Relaxed surfaces of Ba3Er2O5I2 (I4/mmm)

Miller indices refer to the conventional cell with roughly a = 4.5 Å, c = 28.2 Å. A slab's termination, or an adsorbate's site, needn't be the most stable one. Unless it was free, the lattice is the bulk crystal's, which may come from another functional.

A (001) slab (3 Ba, 2 Er, 2 I and 5 O atoms), relaxed in r2SCAN:
12
Lattice="4.427 0 0 0 4.427 0 0 0 26.9555" pbc="T T F"
I 0 0 7.886
Ba 2.214 2.214 9.535
O 2.214 0 11.144
O 0 2.214 11.144
Er 0 0 11.39
O 0 0 13.478
Ba 2.214 2.214 13.478
Er 0 0 15.565
O 2.214 0 15.811
O 0 2.214 15.811
Ba 2.214 2.214 17.42
I 0 0 19.069

A (001) slab (6 Ba, 4 Er, 4 I and 10 O atoms), relaxed in r2SCAN with the first 14 atoms held:
24
Lattice="4.427 0 0 0 4.427 0 0 0 41.1802" pbc="T T F"
O 0 0 13.478
Ba 2.214 2.214 13.478
Er 0 0 15.565
O 2.214 0 15.812
O 0 2.214 15.812
Ba 2.214 2.214 17.424
I 0 0 19.056
I 2.214 2.214 22.125
Ba 0 0 23.756
O 2.214 0 25.368
O 0 2.214 25.368
Er 2.214 2.214 25.615
Ba 0 0 27.702
O 2.214 2.214 27.702
I 0 0 7.886
Ba 2.214 2.214 9.535
O 2.214 0 11.144
O 0 2.214 11.144
Er 0 0 11.39
Er 2.214 2.214 29.79
O 2.214 0 30.036
O 0 2.214 30.036
Ba 0 0 31.645
I 2.214 2.214 33.294
